Relaxed structures: P4/mbm Mo3B2(100) on I4/mmm La2BiO2(103)

6 cells of Mo3B2(100) on 3 of La2BiO2(103), with [013] along [3-3-1]; the film is strained by +1.3% and −1.1% in the plane and +0.1% along its normal. The learned potential PET-MAD placed the film on the substrate, for up to three pairs of terminations. DFT then relaxed up to 6 Å on each side of the interface, with the rest of the substrate held and the rest of the film rigid, and the same atoms of each slab alone.

The interface (48 B, 12 Bi, 24 La, 72 Mo and 24 O atoms), relaxed in r2SCAN+rVV10:
180
Lattice="-6.0867 -9.325 0 6.0867 -9.325 0 0 0 38.4" pbc="T T F"
O -0.004 -14.878 7.558
O -2.033 -5.553 7.558
O 2.025 -5.553 7.558
La -2.035 -13.939 8.213
La 2.023 -13.939 8.213
La -0.006 -4.614 8.213
La -0.007 -17.045 8.435
La -2.036 -7.72 8.435
La 2.022 -7.72 8.435
Bi -4.066 -10.978 8.632
Bi -0.008 -10.978 8.632
Bi 4.05 -10.978 8.632
O -4.062 -6.809 9.093
O -0.005 -6.809 9.093
O 4.053 -6.809 9.093
O -0.002 -17.256 10.707
O -2.031 -7.931 10.707
O 2.027 -7.931 10.707
Bi -0.006 -13.164 11.197
Bi -2.035 -3.839 11.197
Bi 2.023 -3.839 11.197
La -2.034 -10.209 11.473
La 2.024 -10.209 11.473
La -4.063 -7.027 11.533
La -0.005 -7.027 11.533
La 4.053 -7.027 11.533
La -0.005 -0.884 11.473
O -4.06 -9.249 12.246
O -0.002 -9.249 12.246
O 4.056 -9.249 12.246
O -2.019 -10.639 13.791
O 2.021 -10.604 13.802
O -0.012 -1.317 13.803
La -1.948 -12.971 14.396
La 2.009 -12.9 14.43
La -0.048 -3.651 14.425
Bi -0.049 -16.013 14.49
La -4.056 -9.753 14.535
Bi -1.988 -6.655 14.474
Bi 2.047 -6.632 14.544
La -0.006 -9.674 14.585
La 4.046 -9.687 14.552
O -4.037 -12.069 15.12
O -0.017 -11.96 15.28
O 4.052 -11.963 15.259
O 1.956 -13.403 16.687
O -1.857 -13.58 16.762
O -0.05 -4.146 16.787
La -4.033 -6.413 17.213
La 2.096 -3.366 17.356
La 0.037 -12.526 17.633
La -2.044 -3.172 17.588
La -1.853 -15.726 17.666
Bi 1.695 -9.543 17.826
La -0.125 -6.322 17.788
Bi -2.118 -9.604 18.026
Bi -5.465 -9.592 18.13
O 2.149 -5.528 18.128
O -2.295 -5.36 18.222
O 0.396 -14.828 18.812
Mo 2.474 -14.45 20.074
Mo 2.256 -5.178 20.135
Mo -3.771 -11.274 20.164
Mo 2.384 -11.278 20.186
Mo -3.711 -8.216 20.166
Mo 2.35 -8.246 20.218
B -2.147 -12.874 20.398
B -2.065 -9.768 20.491
B 4.024 -9.763 20.523
B -2.041 -6.707 20.519
B 3.964 -6.695 20.471
B -2.087 -3.52 20.521
Mo 0.235 -15.894 20.718
Mo 0.292 -12.921 20.913
Mo 0.249 -9.788 20.902
Mo 0.283 -3.554 20.93
Mo 0.289 -6.681 20.986
Mo 0.215 -0.411 20.956
B -3.442 -12.888 21.704
B 2.655 -12.911 21.711
B -3.426 -9.753 21.744
B -3.431 -6.639 21.712
B 2.686 -9.765 21.788
B 2.669 -6.65 21.767
Mo -1.655 -14.422 22.072
Mo -1.621 -11.353 22.075
Mo -1.617 -8.227 22.14
Mo 4.472 -8.19 22.131
Mo -1.608 -5.114 22.128
Mo 4.472 -11.316 22.151
Mo 1.311 -14.448 22.901
Mo -4.76 -11.325 22.946
Mo 1.329 -11.336 22.92
Mo -4.759 -8.209 22.939
Mo 1.337 -8.235 22.972
Mo 1.327 -5.105 22.985
B -0.365 -15.983 23.309
B -0.377 -12.887 23.325
B -0.363 -9.788 23.329
B 5.727 -9.767 23.358
B -0.372 -6.669 23.372
B -0.37 -3.556 23.356
Mo -2.743 -12.878 24.014
Mo 3.328 -12.892 24.028
Mo -2.748 -9.781 24.011
Mo 3.339 -9.771 24.034
Mo -2.759 -6.661 24.02
Mo 3.348 -6.655 24.034
B 0.993 -12.894 24.649
B 0.991 -15.987 24.655
B -5.089 -9.767 24.666
B 0.991 -9.789 24.668
B 0.994 -6.671 24.679
B 0.993 -3.55 24.672
Mo -0.752 -14.44 25.073
Mo -0.759 -11.333 25.077
Mo -0.757 -8.225 25.093
Mo 5.342 -8.213 25.08
Mo -0.763 -5.112 25.097
Mo -0.753 -2.003 25.092
Mo 2.293 -14.437 25.976
Mo -3.793 -11.329 25.976
Mo 2.293 -11.329 25.976
Mo -3.793 -8.221 25.976
Mo 2.293 -8.221 25.976
Mo 2.293 -5.112 25.976
B -2.061 -12.883 26.35
B -2.061 -9.775 26.35
B 4.026 -9.775 26.35
B -2.061 -6.666 26.35
B 4.026 -6.666 26.35
B -2.061 -3.558 26.35
Mo 0.301 -15.992 26.981
Mo 0.301 -12.884 26.981
Mo -5.786 -9.775 26.981
Mo 0.301 -9.776 26.981
Mo 0.301 -6.667 26.981
Mo 0.301 -3.559 26.981
B -3.417 -12.883 27.691
B 2.669 -12.883 27.691
B -3.417 -9.775 27.691
B 2.669 -9.775 27.691
B -3.417 -6.667 27.691
B 2.669 -6.667 27.691
Mo -1.724 -14.437 28.093
Mo -1.724 -11.329 28.093
Mo 4.363 -11.329 28.093
Mo -1.724 -8.22 28.093
Mo 4.363 -8.22 28.093
Mo -1.724 -5.112 28.093
Mo 1.394 -14.438 28.926
Mo -4.693 -11.329 28.926
Mo 1.394 -11.329 28.926
Mo -4.693 -8.221 28.926
Mo 1.394 -8.221 28.926
Mo 1.394 -5.112 28.926
B -0.397 -15.994 29.263
B -0.397 -12.886 29.263
B -0.397 -9.777 29.263
B 5.69 -9.777 29.263
B -0.397 -6.669 29.263
B -0.397 -3.561 29.263
Mo -2.75 -12.886 30.089
Mo 3.336 -12.886 30.089
Mo -2.75 -9.777 30.089
Mo 3.336 -9.777 30.089
Mo -2.751 -6.669 30.089
Mo 3.336 -6.669 30.089
B 0.9 -15.993 30.511
B 0.9 -12.884 30.511
B -5.186 -9.776 30.511
B 0.9 -9.776 30.511
B 0.9 -6.668 30.511
B 0.9 -3.559 30.511
Mo -0.648 -17.548 30.845
Mo -0.648 -14.439 30.845
Mo -0.648 -11.331 30.845
Mo -0.648 -8.223 30.845
Mo -0.648 -5.114 30.845
Mo -0.648 -2.006 30.845

The strained slab of P4/mbm Mo3B2(100) alone (48 B and 72 Mo atoms), relaxed in r2SCAN+rVV10:
120
Lattice="-6.0867 -9.325 0 6.0867 -9.325 0 0 0 24" pbc="T T F"
Mo 2.361 -14.417 6.69
Mo -3.725 -11.309 6.691
Mo 2.361 -11.309 6.69
Mo -3.725 -8.2 6.69
Mo 2.361 -8.2 6.69
Mo 2.361 -5.092 6.69
B -2.13 -12.863 7.003
B -2.13 -9.755 7.003
B 3.957 -9.755 7.003
B -2.13 -6.646 7.003
B 3.957 -6.646 7.003
B -2.13 -3.538 7.003
Mo 0.255 -15.971 7.388
Mo 0.256 -12.863 7.388
Mo 0.256 -9.754 7.388
Mo 0.256 -6.646 7.388
Mo 0.256 -3.538 7.388
Mo 0.255 -0.429 7.388
B -3.429 -12.863 8.254
B 2.658 -12.863 8.254
B -3.429 -9.755 8.254
B 2.658 -9.755 8.254
B -3.429 -6.646 8.254
B 2.658 -6.646 8.254
Mo -1.604 -14.417 8.617
Mo -1.604 -11.309 8.617
Mo 4.483 -11.309 8.617
Mo -1.604 -8.2 8.617
Mo 4.483 -8.2 8.617
Mo -1.604 -5.092 8.617
Mo 1.325 -14.417 9.415
Mo -4.762 -11.309 9.415
Mo 1.325 -11.309 9.415
Mo -4.762 -8.2 9.415
Mo 1.325 -8.2 9.415
Mo 1.325 -5.092 9.415
B -0.363 -15.971 9.832
B -0.363 -12.863 9.832
B -0.363 -9.755 9.832
B 5.724 -9.754 9.832
B -0.363 -6.646 9.832
B -0.363 -3.538 9.832
Mo -2.738 -12.863 10.512
Mo 3.349 -12.863 10.512
Mo -2.738 -9.754 10.511
Mo 3.349 -9.754 10.512
Mo -2.738 -6.646 10.511
Mo 3.349 -6.646 10.512
B 1.003 -15.971 11.154
B 1.003 -12.863 11.154
B -5.084 -9.754 11.154
B 1.003 -9.754 11.154
B 1.003 -6.646 11.154
B 1.003 -3.538 11.154
Mo -0.741 -14.417 11.573
Mo -0.741 -11.309 11.574
Mo -0.741 -8.2 11.573
Mo 5.346 -8.2 11.573
Mo -0.741 -5.092 11.574
Mo -0.741 -1.984 11.573
Mo 2.307 -14.417 12.464
Mo -3.78 -11.308 12.464
Mo 2.307 -11.308 12.464
Mo -3.78 -8.2 12.464
Mo 2.307 -8.2 12.464
Mo 2.307 -5.092 12.464
B -2.047 -12.863 12.838
B -2.047 -9.754 12.838
B 4.04 -9.754 12.838
B -2.047 -6.646 12.838
B 4.04 -6.646 12.838
B -2.047 -3.538 12.838
Mo 0.315 -15.972 13.469
Mo 0.315 -12.863 13.469
Mo -5.772 -9.755 13.469
Mo 0.315 -9.755 13.469
Mo 0.315 -6.647 13.469
Mo 0.315 -3.538 13.469
B -3.404 -12.863 14.179
B 2.683 -12.863 14.179
B -3.404 -9.755 14.179
B 2.683 -9.755 14.179
B -3.404 -6.646 14.179
B 2.683 -6.646 14.179
Mo -1.71 -14.417 14.581
Mo -1.71 -11.308 14.581
Mo 4.377 -11.308 14.581
Mo -1.71 -8.2 14.581
Mo 4.377 -8.2 14.581
Mo -1.71 -5.092 14.581
Mo 1.408 -14.417 15.414
Mo -4.679 -11.309 15.414
Mo 1.408 -11.309 15.414
Mo -4.679 -8.2 15.414
Mo 1.408 -8.2 15.414
Mo 1.408 -5.092 15.414
B -0.383 -15.973 15.751
B -0.383 -12.865 15.751
B -0.383 -9.757 15.751
B 5.704 -9.757 15.751
B -0.383 -6.648 15.751
B -0.383 -3.54 15.751
Mo -2.737 -12.865 16.577
Mo 3.35 -12.865 16.577
Mo -2.737 -9.757 16.577
Mo 3.35 -9.757 16.577
Mo -2.737 -6.648 16.577
Mo 3.35 -6.648 16.577
B 0.914 -15.972 16.999
B 0.914 -12.864 16.999
B -5.173 -9.756 16.999
B 0.914 -9.756 16.999
B 0.914 -6.647 16.999
B 0.914 -3.539 16.999
Mo -0.635 -17.527 17.333
Mo -0.635 -14.419 17.333
Mo -0.635 -11.311 17.333
Mo -0.635 -8.202 17.333
Mo -0.635 -5.094 17.333
Mo -0.635 -1.986 17.333

The interface (48 B, 12 Bi, 24 La, 72 Mo and 24 O atoms), relaxed in r2SCAN+rVV10:
180
Lattice="-6.0867 -9.325 0 6.0867 -9.325 0 0 0 38.4" pbc="T T F"
O -0.004 -14.878 7.478
O -2.033 -5.553 7.478
O 2.025 -5.553 7.478
La -2.035 -13.939 8.133
La 2.023 -13.939 8.133
La -0.006 -4.614 8.133
La -0.007 -17.045 8.355
La -2.036 -7.72 8.355
La 2.022 -7.72 8.355
Bi -4.066 -10.978 8.552
Bi -0.008 -10.978 8.552
Bi 4.05 -10.978 8.552
O -4.062 -6.809 9.012
O -0.005 -6.809 9.012
O 4.053 -6.809 9.012
O -0.002 -17.256 10.626
O -2.031 -7.931 10.626
O 2.027 -7.931 10.626
Bi -0.006 -13.164 11.116
Bi -2.035 -3.839 11.116
Bi 2.023 -3.839 11.116
La -2.034 -10.209 11.393
La 2.024 -10.209 11.393
La -0.005 -0.884 11.393
La -4.063 -7.027 11.453
La -0.005 -7.027 11.453
La 4.053 -7.027 11.453
O -4.06 -9.249 12.165
O -0.002 -9.249 12.165
O 4.056 -9.249 12.165
O 2.013 -10.655 13.723
O -2.022 -10.583 13.734
O 0.015 -1.333 13.712
Bi 0.074 -15.913 14.297
Bi 1.95 -6.623 14.339
La 1.96 -12.962 14.378
La -2.017 -12.841 14.403
Bi -2.027 -6.529 14.379
La 0.109 -3.645 14.372
La 4.061 -9.78 14.455
La -4.068 -9.656 14.505
La 0.003 -9.656 14.501
O 4.075 -12.091 15.088
O -4.067 -11.932 15.253
O 0.033 -11.934 15.288
O -2.061 -13.335 16.646
O 1.957 -13.578 16.799
O 0.197 -4.268 16.801
La 4.082 -6.407 16.922
La -1.969 -3.497 17.262
Bi -2.083 -9.405 17.447
La -3.992 -12.5 17.608
La 0.033 -12.457 17.638
Bi 5.743 -9.54 17.709
La 1.793 -15.727 17.753
Bi 2.585 -9.592 17.908
La 0.423 -6.434 17.895
O -0.37 -14.75 18.183
O -1.883 -5.835 18.24
O 2.566 -5.611 18.568
Mo -1.677 -14.272 19.84
Mo 4.454 -8.039 19.844
Mo -1.845 -7.896 19.827
Mo 4.429 -10.972 19.896
Mo -1.815 -10.858 19.907
Mo -1.831 -4.908 19.994
B 0.489 -17.154 20.624
B 0.428 -10.975 20.59
B 0.413 -7.81 20.569
B 0.422 -4.723 20.591
B 0.479 -1.678 20.644
B 0.511 -14.083 20.68
Mo 2.312 -6.266 20.828
Mo 2.267 -9.424 20.902
Mo 2.292 -12.562 20.985
Mo -3.799 -12.503 21.013
Mo -3.793 -9.403 21.011
Mo -3.818 -6.325 21.074
Mo -0.808 -12.546 21.728
Mo -0.796 -15.631 21.814
Mo -0.795 -9.4 21.797
Mo 5.291 -9.407 21.813
Mo -0.799 -3.207 21.849
Mo -0.797 -6.293 21.866
B -2.541 -14.085 22.133
B 3.539 -10.966 22.139
B 3.518 -7.845 22.093
B -2.52 -10.979 22.192
B -2.511 -7.865 22.195
B -2.542 -4.727 22.242
Mo 1.2 -10.953 22.822
Mo 1.209 -7.866 22.796
Mo 1.214 -4.789 22.824
Mo 1.188 -14.051 22.897
Mo -4.881 -10.969 22.869
Mo -4.889 -7.888 22.873
B -1.153 -10.983 23.538
B -1.166 -14.08 23.552
B 4.922 -10.973 23.568
B -1.16 -7.871 23.564
B 4.923 -7.868 23.559
B -1.156 -4.758 23.591
Mo -2.869 -12.533 23.901
Mo 3.205 -12.515 23.923
Mo -2.872 -9.428 23.919
Mo 3.209 -9.418 23.883
Mo -2.887 -6.313 23.933
Mo 3.2 -6.317 23.893
Mo 0.168 -15.644 24.837
Mo 0.171 -12.521 24.829
Mo -5.919 -9.427 24.84
Mo 0.19 -9.423 24.833
Mo 0.191 -6.321 24.839
Mo 0.184 -3.211 24.834
B 1.896 -14.079 25.202
B -4.189 -10.979 25.195
B 1.898 -10.968 25.181
B -4.191 -7.869 25.198
B 1.901 -7.87 25.175
B 1.899 -4.764 25.181
Mo -1.831 -14.082 25.872
Mo -1.831 -10.974 25.872
Mo 4.256 -10.974 25.872
Mo -1.831 -7.866 25.872
Mo 4.256 -7.866 25.872
Mo -1.831 -4.757 25.872
B 0.522 -17.192 26.547
B 0.522 -14.084 26.547
B 0.522 -10.976 26.547
B 0.522 -7.867 26.547
B 0.522 -4.759 26.547
B 0.522 -1.65 26.547
Mo -3.8 -12.53 26.89
Mo 2.286 -12.53 26.89
Mo -3.8 -9.421 26.89
Mo 2.286 -9.421 26.89
Mo -3.8 -6.313 26.89
Mo 2.286 -6.313 26.89
Mo -0.821 -15.637 27.803
Mo -0.822 -12.529 27.803
Mo -0.822 -9.42 27.803
Mo 5.265 -9.42 27.803
Mo -0.821 -6.312 27.803
Mo -0.821 -3.204 27.803
B -2.54 -14.085 28.271
B -2.54 -10.977 28.271
B 3.547 -10.977 28.271
B -2.54 -7.868 28.271
B 3.546 -7.868 28.271
B -2.54 -4.76 28.271
Mo 1.189 -14.087 28.828
Mo -4.898 -10.979 28.828
Mo 1.189 -10.979 28.828
Mo -4.898 -7.871 28.828
Mo 1.189 -7.871 28.828
Mo 1.189 -4.762 28.828
B -1.155 -14.087 29.578
B -1.155 -10.979 29.578
B 4.931 -10.979 29.578
B -1.155 -7.87 29.578
B 4.931 -7.871 29.578
B -1.155 -4.762 29.578
Mo -2.884 -12.53 29.988
Mo 3.203 -12.53 29.988
Mo -2.884 -9.422 29.988
Mo 3.203 -9.422 29.988
Mo -2.884 -6.313 29.988
Mo 3.203 -6.313 29.988
Mo 0.238 -15.641 30.675
Mo 0.238 -12.533 30.675
Mo -5.849 -9.424 30.675
Mo 0.238 -9.424 30.675
Mo 0.238 -6.316 30.675
Mo 0.238 -3.208 30.675
B 1.822 -14.086 30.981
B -4.265 -10.978 30.981
B 1.822 -10.978 30.981
B -4.265 -7.87 30.981
B 1.822 -7.87 30.981
B 1.822 -4.761 30.981

The strained slab of P4/mbm Mo3B2(100) alone (48 B and 72 Mo atoms), relaxed in r2SCAN+rVV10:
120
Lattice="-6.0867 -9.325 0 6.0867 -9.325 0 0 0 25.6" pbc="T T F"
Mo -1.649 -14.123 7.257
Mo -1.649 -11.015 7.257
Mo 4.438 -11.015 7.257
Mo -1.649 -7.907 7.257
Mo 4.438 -7.907 7.257
Mo -1.649 -4.798 7.257
B 0.519 -17.233 7.977
B 0.519 -14.125 7.977
B 0.519 -11.017 7.977
B 0.519 -7.908 7.977
B 0.519 -4.8 7.977
B 0.519 -1.692 7.977
Mo -3.745 -12.57 8.3
Mo 2.341 -12.57 8.3
Mo -3.745 -9.462 8.3
Mo 2.341 -9.462 8.3
Mo -3.745 -6.354 8.3
Mo 2.341 -6.354 8.3
Mo -0.75 -15.679 9.146
Mo -0.75 -12.571 9.146
Mo -0.75 -9.462 9.146
Mo 5.337 -9.462 9.146
Mo -0.75 -6.354 9.146
Mo -0.75 -3.246 9.146
B -2.481 -14.125 9.484
B -2.481 -11.016 9.484
B 3.606 -11.016 9.484
B -2.481 -7.908 9.484
B 3.606 -7.908 9.484
B -2.481 -4.8 9.484
Mo 1.266 -14.125 10.185
Mo -4.821 -11.016 10.185
Mo 1.266 -11.016 10.185
Mo -4.821 -7.908 10.185
Mo 1.266 -7.908 10.185
Mo 1.266 -4.8 10.185
B -1.094 -14.125 10.898
B -1.094 -11.016 10.898
B -1.094 -7.908 10.898
B 4.993 -7.908 10.898
B -1.094 -4.8 10.898
B -1.094 -1.691 10.898
Mo -2.813 -12.57 11.236
Mo 3.274 -12.57 11.236
Mo -2.813 -9.462 11.236
Mo 3.274 -9.462 11.236
Mo -2.813 -6.354 11.236
Mo 3.274 -6.354 11.236
Mo 0.242 -15.679 12.172
Mo 0.242 -12.57 12.172
Mo -5.845 -9.462 12.172
Mo 0.242 -9.462 12.172
Mo 0.242 -6.354 12.172
Mo 0.242 -3.245 12.172
B 1.964 -14.125 12.521
B -4.122 -11.017 12.521
B 1.964 -11.017 12.521
B -4.122 -7.908 12.521
B 1.964 -7.908 12.521
B 1.964 -4.8 12.521
Mo -1.768 -14.124 13.203
Mo -1.768 -11.015 13.203
Mo 4.319 -11.015 13.203
Mo -1.768 -7.907 13.203
Mo 4.319 -7.907 13.203
Mo -1.768 -4.799 13.203
B 0.585 -17.234 13.878
B 0.585 -14.125 13.878
B 0.585 -11.017 13.878
B 0.585 -7.909 13.878
B 0.585 -4.8 13.878
B 0.585 -1.692 13.878
Mo -3.737 -12.571 14.221
Mo 2.35 -12.571 14.221
Mo -3.737 -9.463 14.221
Mo 2.35 -9.463 14.221
Mo -3.737 -6.355 14.221
Mo 2.35 -6.355 14.221
Mo -0.758 -15.678 15.134
Mo -0.758 -12.57 15.134
Mo -0.758 -9.462 15.134
Mo 5.328 -9.462 15.134
Mo -0.758 -6.353 15.134
Mo -0.758 -3.245 15.134
B -2.477 -14.127 15.603
B -2.477 -11.018 15.603
B 3.61 -11.018 15.603
B -2.477 -7.91 15.603
B 3.61 -7.91 15.603
B -2.477 -4.801 15.603
Mo 1.252 -14.129 16.16
Mo -4.835 -11.02 16.16
Mo 1.252 -11.02 16.16
Mo -4.835 -7.912 16.16
Mo 1.252 -7.912 16.16
Mo 1.252 -4.804 16.16
B -1.092 -14.129 16.909
B -1.092 -11.02 16.909
B -1.092 -7.912 16.909
B 4.994 -7.912 16.909
B -1.092 -4.804 16.909
B -1.092 -1.695 16.909
Mo -2.821 -12.572 17.32
Mo 3.266 -12.572 17.32
Mo -2.821 -9.463 17.32
Mo 3.266 -9.463 17.32
Mo -2.821 -6.355 17.32
Mo 3.266 -6.355 17.32
Mo 0.301 -15.682 18.006
Mo 0.301 -12.574 18.006
Mo -5.786 -9.466 18.006
Mo 0.301 -9.466 18.006
Mo 0.301 -6.357 18.006
Mo 0.301 -3.249 18.006
B 1.885 -14.128 18.312
B -4.202 -11.019 18.312
B 1.885 -11.019 18.312
B -4.202 -7.911 18.312
B 1.885 -7.911 18.312
B 1.885 -4.803 18.312

The interface (48 B, 12 Bi, 24 La, 72 Mo and 24 O atoms), relaxed in r2SCAN+rVV10:
180
Lattice="-6.0867 -9.325 0 6.0867 -9.325 0 0 0 38.4" pbc="T T F"
O -0.004 -14.878 7.497
O -2.033 -5.553 7.497
O 2.025 -5.553 7.497
La -2.035 -13.939 8.152
La 2.023 -13.939 8.152
La -0.006 -4.614 8.152
La -0.007 -17.045 8.374
La -2.036 -7.72 8.374
La 2.022 -7.72 8.374
Bi -4.066 -10.978 8.571
Bi -0.008 -10.978 8.571
Bi 4.05 -10.978 8.571
O -4.062 -6.809 9.032
O -0.005 -6.809 9.032
O 4.053 -6.809 9.032
O -0.002 -17.256 10.646
O -2.031 -7.931 10.646
O 2.027 -7.931 10.646
Bi -0.006 -13.164 11.136
Bi -2.035 -3.839 11.136
Bi 2.023 -3.839 11.136
La -2.034 -10.209 11.412
La 2.024 -10.209 11.412
La -0.005 -0.884 11.412
La -4.063 -7.027 11.472
La -0.005 -7.027 11.472
La 4.053 -7.027 11.472
O -4.06 -9.249 12.185
O -0.002 -9.249 12.185
O 4.056 -9.249 12.185
O 2.031 -10.657 13.733
O -2.051 -10.631 13.741
O 0.002 -1.294 13.738
La 2.045 -13.002 14.329
La -2.118 -12.928 14.405
Bi 2.06 -6.686 14.431
Bi -2.032 -6.646 14.45
La 0.033 -3.587 14.392
Bi -0.021 -15.952 14.453
La -4.069 -9.673 14.527
La -0.001 -9.746 14.464
La 4.061 -9.713 14.5
O -0.002 -12.057 15.098
O 4.045 -12.015 15.147
O -4.083 -11.922 15.28
O 2.074 -13.566 16.705
O -2.154 -13.44 16.717
O 0.01 -4.123 16.686
La 0.182 -6.402 17.264
La 0.007 -12.598 17.361
La 3.997 -6.329 17.433
La -2.035 -3.253 17.437
Bi -1.608 -9.419 17.576
La -4.149 -6.464 17.631
Bi 5.81 -9.46 17.657
La 1.974 -3.046 17.708
O -0.058 -14.77 18.106
Bi 1.752 -9.598 18.427
O -1.826 -5.775 18.401
O 1.604 -5.129 18.788
B -2.012 -6.463 19.655
B 4.032 -9.654 19.799
B -1.984 -12.726 19.878
B -2.151 -9.626 19.859
B 4.078 -6.599 20.014
Mo -0.423 -11.113 20.134
Mo -0.347 -8.166 20.13
Mo -0.289 -4.96 20.073
B -1.956 -3.409 20.051
Mo -0.368 -17.435 20.236
Mo -0.389 -14.369 20.155
Mo -0.328 -1.804 20.212
Mo 2.628 -4.989 20.76
Mo 2.663 -8.097 20.936
Mo 2.693 -14.226 21.001
Mo -3.402 -11.171 20.987
Mo 2.681 -11.184 20.95
Mo -3.371 -8.042 20.951
B 0.988 -15.846 21.262
B 0.947 -12.746 21.274
B -5.081 -9.607 21.322
B 0.945 -6.555 21.314
B 0.969 -3.38 21.281
B 0.959 -9.646 21.367
Mo -1.392 -12.779 22.031
Mo -1.377 -9.622 22.021
Mo 4.679 -9.625 22.02
Mo -1.377 -6.494 21.951
Mo -1.398 -15.819 22.089
Mo -1.349 -3.392 22.099
B -3.75 -12.767 22.608
B -3.749 -6.508 22.638
B 2.327 -6.506 22.617
B 2.322 -12.72 22.666
B -3.761 -9.621 22.664
B 2.326 -9.632 22.665
Mo 0.627 -4.967 23.049
Mo 0.616 -17.386 23.078
Mo 0.618 -14.285 23.073
Mo 0.591 -11.183 23.071
Mo 0.593 -8.067 23.073
Mo 0.621 -1.849 23.088
Mo -2.452 -14.286 23.987
Mo -2.448 -11.185 23.979
Mo 3.632 -11.178 23.998
Mo -2.443 -8.063 23.972
Mo 3.619 -8.069 23.983
Mo -2.44 -4.971 23.979
B -0.689 -15.84 24.35
B -0.698 -12.736 24.334
B -0.705 -9.626 24.34
B 5.392 -9.619 24.332
B -0.705 -6.512 24.327
B -0.687 -3.409 24.355
Mo 1.663 -15.841 25.019
Mo 1.663 -12.733 25.019
Mo -4.423 -9.624 25.019
Mo 1.663 -9.624 25.019
Mo 1.663 -6.516 25.019
Mo 1.663 -3.408 25.019
B -2.066 -12.735 25.698
B -2.065 -9.626 25.698
B 4.021 -9.626 25.698
B -2.065 -6.518 25.698
B 4.021 -6.518 25.698
B -2.066 -3.41 25.698
Mo -0.33 -17.396 26.045
Mo -0.33 -14.288 26.045
Mo -0.33 -11.179 26.045
Mo -0.33 -8.071 26.045
Mo -0.33 -4.963 26.045
Mo -0.33 -1.854 26.045
Mo 2.706 -14.29 26.982
Mo -3.381 -11.182 26.982
Mo 2.706 -11.182 26.982
Mo -3.381 -8.073 26.982
Mo 2.706 -8.073 26.982
Mo 2.706 -4.965 26.982
B 0.981 -15.844 27.311
B 0.981 -12.736 27.311
B -5.106 -9.627 27.311
B 0.981 -9.627 27.311
B 0.981 -6.519 27.311
B 0.981 -3.411 27.311
Mo -1.369 -15.842 28.011
Mo -1.369 -12.733 28.011
Mo -1.369 -9.625 28.011
Mo 4.718 -9.625 28.011
Mo -1.369 -6.517 28.011
Mo -1.369 -3.408 28.011
B -3.662 -12.736 28.747
B 2.424 -12.736 28.747
B -3.662 -9.628 28.747
B 2.424 -9.628 28.747
B -3.662 -6.52 28.747
B 2.424 -6.52 28.747
Mo 0.674 -17.399 29.073
Mo 0.674 -14.291 29.073
Mo 0.674 -11.183 29.073
Mo 0.674 -8.074 29.073
Mo 0.674 -4.966 29.073
Mo 0.674 -1.858 29.073
Mo -2.371 -14.286 29.924
Mo -2.371 -11.178 29.924
Mo 3.715 -11.178 29.924
Mo -2.371 -8.069 29.924
Mo 3.715 -8.069 29.924
Mo -2.371 -4.961 29.924
B -0.619 -15.848 30.238
B -0.619 -12.74 30.238
B -0.619 -9.631 30.238
B 5.468 -9.631 30.238
B -0.619 -6.523 30.238
B -0.619 -3.415 30.238
Mo 1.548 -15.845 30.928
Mo 1.548 -12.737 30.928
Mo -4.539 -9.628 30.928
Mo 1.548 -9.628 30.928
Mo 1.548 -6.52 30.928
Mo 1.548 -3.412 30.928
